Relaxed structures: Im-3m K(110) on Fd-3m LaPt2(110)

2 cells of K(110) on 1 of LaPt2(110), with [001] along [1-10]; the film is strained by +4.0% and +4.0% in the plane and −2.4% along its normal. The learned potential PET-MAD placed the film on the substrate, for up to three pairs of terminations. DFT then relaxed up to 6 Å on each side of the interface, with the rest of the substrate held and the rest of the film rigid, and the same atoms of each slab alone.

The interface (K8La10Pt20), relaxed in r2SCAN+rVV10:
38
Lattice="5.516 0 0 0 7.8008 0 0 0 40.32" pbc="T T F"
La 0.001 2.164 7.306
La 2.754 7.602 7.317
Pt 1.381 4.878 7.82
Pt 4.142 4.871 7.821
Pt 2.76 2.642 8.469
Pt 5.515 7.112 8.471
Pt 1.388 0.97 10.119
Pt 4.144 0.982 10.118
La 0.007 3.845 10.267
La 2.763 5.903 10.264
Pt 2.761 2.897 11.54
Pt 0.002 6.853 11.536
La 2.758 0 12.918
La 0 1.95 12.918
Pt 1.379 4.875 12.918
Pt 4.137 4.875 12.918
Pt 2.758 2.925 14.297
Pt 0 6.826 14.297
Pt 1.378 0.977 15.683
Pt 4.137 0.978 15.691
La 0.001 3.864 15.674
La 2.756 5.9 15.692
Pt 2.746 2.952 16.988
Pt 0.007 6.807 16.997
Pt 4.134 4.873 18.348
Pt 1.374 4.864 18.38
La 5.478 2.093 18.647
La 2.744 7.668 18.689
Pt 2.712 2.651 19.645
Pt 0.014 7.02 19.655
K 3.489 5.102 21.606
K 0.893 1.194 22.247
K 0.781 5.673 25.619
K 3.571 1.839 25.81
K 0.801 1.84 29.463
K 3.559 5.741 29.463
K 3.56 1.839 33.117
K 0.802 5.739 33.117

The strained slab of Im-3m K(110) alone (K8), relaxed in r2SCAN+rVV10:
8
Lattice="5.516 0 0 0 7.8008 0 0 0 24" pbc="T T F"
K 0.825 1.489 6.556
K 3.585 5.397 6.552
K 3.568 1.854 10.177
K 0.815 5.771 10.173
K 0.795 1.851 13.795
K 3.553 5.751 13.795
K 3.554 1.85 17.448
K 0.796 5.75 17.448

The interface (K8La10Pt20), relaxed in r2SCAN+rVV10:
38
Lattice="5.516 0 0 0 7.8008 0 0 0 40.32" pbc="T T F"
Pt 2.762 3.318 6.734
La 2.757 6.129 7.486
La 5.515 3.688 7.576
Pt 1.363 0.923 8.14
Pt 4.154 0.925 8.14
Pt 0.002 6.496 8.857
Pt 2.758 2.93 9.317
Pt 1.375 4.888 10.58
Pt 4.144 4.886 10.579
La 2.758 7.682 10.617
La 5.514 1.973 10.664
Pt 2.758 2.925 11.988
Pt 0 6.826 11.988
Pt 1.379 0.975 13.367
Pt 4.137 0.975 13.367
La 0 3.9 13.367
La 2.758 5.851 13.367
Pt 2.758 2.975 14.686
Pt 0 6.87 14.826
La 0 1.995 16.09
Pt 1.371 4.868 16.13
Pt 4.144 4.867 16.13
La 2.758 7.771 16.05
Pt 2.757 2.897 17.386
Pt 5.515 6.543 17.791
Pt 1.374 0.908 18.625
Pt 4.139 0.907 18.625
La 2.756 5.86 18.855
La 5.514 3.638 19.136
Pt 2.756 3.066 20.023
K 5.506 0.48 21.573
K 2.741 4.288 22.976
K 2.734 0.425 25.947
K 5.49 4.354 26.506
K 5.482 0.213 30.039
K 2.724 4.113 30.039
K 2.725 0.212 33.693
K 5.484 4.112 33.693

The interface (K8La10Pt20), relaxed in r2SCAN+rVV10:
38
Lattice="5.516 0 0 0 7.8008 0 0 0 38.4" pbc="T T F"
Pt 2.758 3.145 6.521
Pt 5.511 6.63 6.511
La 5.513 3.678 7.032
La 2.752 6.09 7.026
Pt 1.379 0.981 7.806
Pt 4.133 0.978 7.806
Pt 2.758 2.953 9.121
Pt 0.004 6.793 9.111
La 5.511 2.036 10.368
Pt 1.38 4.877 10.446
Pt 4.142 4.875 10.445
La 2.756 7.716 10.369
Pt 2.758 2.925 11.801
Pt 0 6.826 11.801
Pt 1.379 0.975 13.18
Pt 4.137 0.975 13.18
La 0 3.9 13.18
La 2.758 5.851 13.18
Pt 2.755 2.934 14.566
Pt 5.514 6.816 14.565
La 5.507 1.964 15.815
La 2.749 7.785 15.816
Pt 1.373 4.871 15.946
Pt 4.131 4.878 15.945
Pt 2.757 3.119 17.512
Pt 5.515 6.628 17.515
Pt 1.375 0.975 18.371
Pt 4.133 0.97 18.371
La 5.514 3.735 18.607
La 2.755 6.011 18.61
K 2.756 2.445 21.111
K 5.513 7.308 21.119
K 5.508 3.221 24.534
K 2.749 6.965 24.627
K 2.742 3.08 28.286
K 5.5 6.98 28.286
K 5.501 3.078 31.939
K 2.743 6.979 31.939
